Relaxed crystal structures

ZnIn2S4 (P63mc), relaxed in HSE06+D3:
{"group": "P6_3mc", "cell": {"a": 3.856, "c": 24.036}, "sites": [["Zn", "2a", 0, 0, 0], ["In", "2b", "1/3", "2/3", 0.157], ["In", "2b", "1/3", "2/3", 0.8206], ["S", "2a", 0, 0, 0.1059], ["S", "2a", 0, 0, 0.3632], ["S", "2b", "1/3", "2/3", 0.7199], ["S", "2b", "1/3", "2/3", 0.978]]}

ZnIn2Se4 (P63mc), relaxed in HSE06+D3:
{"group": "P6_3mc", "cell": {"a": 4.021, "c": 25.309}, "sites": [["Zn", "2a", 0, 0, 0], ["In", "2b", "1/3", "2/3", 0.1556], ["In", "2b", "1/3", "2/3", 0.8178], ["Se", "2a", 0, 0, 0.1032], ["Se", "2a", 0, 0, 0.3629], ["Se", "2b", "1/3", "2/3", 0.7173], ["Se", "2b", "1/3", "2/3", 0.9746]]}

CdIn2Se4 (P3m1), relaxed in HSE06+D3:
{"group": "P3m1", "cell": {"a": 4.104, "c": 12.843}, "sites": [["In", "1a", 0, 0, 0], ["Se", "1b", "1/3", "2/3", 0.1024], ["Cd", "1b", "1/3", "2/3", 0.3154], ["Se", "1c", "2/3", "1/3", 0.3895], ["Se", "1b", "1/3", "2/3", 0.5998], ["In", "1c", "2/3", "1/3", 0.6824], ["Se", "1c", "2/3", "1/3", 0.8821]]}

ZnIn2Se4 (P3m1), relaxed in HSE06+D3:
{"group": "P3m1", "cell": {"a": 4.009, "c": 12.698}, "sites": [["In", "1a", 0, 0, 0], ["Se", "1b", "1/3", "2/3", 0.1051], ["Zn", "1b", "1/3", "2/3", 0.3101], ["Se", "1c", "2/3", "1/3", 0.3612], ["Se", "1b", "1/3", "2/3", 0.5853], ["In", "1c", "2/3", "1/3", 0.676], ["Se", "1c", "2/3", "1/3", 0.8762]]}

ZnIn2Se4 (P21/m), relaxed in HSE06+D3:
{"group": "P2_1/m", "cell": {"a": 6.924, "b": 4, "c": 12.872, "beta": 89.82}, "sites": [["In", "2e", 0.7576, 0.25, -0.0025], ["Se", "2e", 0.0824, 0.25, 0.1147], ["Se", "2e", 0.5827, 0.75, 0.11], ["Zn", "2e", 0.0754, 0.25, 0.3063], ["In", "2e", 0.5892, 0.75, 0.3136], ["Se", "2e", 0.3992, 0.25, 0.3844], ["Se", "2e", 0.9324, 0.75, 0.38]]}

HgIn2Se4 (P21/m), relaxed in HSE06+D3:
{"group": "P2_1/m", "cell": {"a": 7.072, "b": 4.082, "c": 13.137, "beta": 90.38}, "sites": [["In", "2e", 0.7575, 0.25, -0.0002], ["Se", "2e", 0.0867, 0.25, 0.1078], ["Se", "2e", 0.5832, 0.75, 0.1078], ["Hg", "2e", 0.072, 0.25, 0.3088], ["In", "2e", 0.5879, 0.75, 0.3079], ["Se", "2e", 0.4194, 0.25, 0.3834], ["Se", "2e", 0.9105, 0.75, 0.3925]]}

HgIn2Se4 (C2/m), relaxed in HSE06+D3:
{"group": "I2/m", "cell": {"a": 7.065, "b": 4.089, "c": 26.285, "beta": 90.77}, "sites": [["In", "4i", 0.5068, 0, 0.7502], ["Se", "4i", 0.8388, 0, 0.8034], ["Se", "4i", 0.8342, 0, 0.3043], ["Hg", "4i", 0.8255, 0, 0.9035], ["In", "4i", 0.8407, 0, 0.4046], ["Se", "4i", 0.1725, 0, 0.9419], ["Se", "4i", 0.1672, 0, 0.4457]]}

ZnGa2Se4 (C2/m), relaxed in HSE06+D3:
{"group": "I2/m", "cell": {"a": 6.608, "b": 3.809, "c": 25.352, "beta": 100.12}, "sites": [["Ga", "4i", 0.5093, 0, 0.75], ["Se", "4i", 0.8714, 0, 0.8043], ["Se", "4i", 0.8694, 0, 0.3039], ["Zn", "4i", 0.9291, 0, 0.9023], ["Ga", "4i", 0.9425, 0, 0.4019], ["Se", "4i", 0.2947, 0, 0.938], ["Se", "4i", 0.2927, 0, 0.4412]]}

HgGa2Se4 (C2/m), relaxed in HSE06+D3:
{"group": "I2/m", "cell": {"a": 7.038, "b": 3.788, "c": 25.866, "beta": 98.97}, "sites": [["Ga", "4i", 0.5634, 0, 0.7692], ["Se", "4i", 0.908, 0, 0.8], ["Se", "4i", 0.9003, 0, 0.3088], ["Hg", "4i", 0.9633, 0, 0.9044], ["Ga", "4i", 0.9764, 0, 0.4037], ["Se", "4i", 0.3302, 0, 0.9388], ["Se", "4i", 0.2948, 0, 0.4485]]}
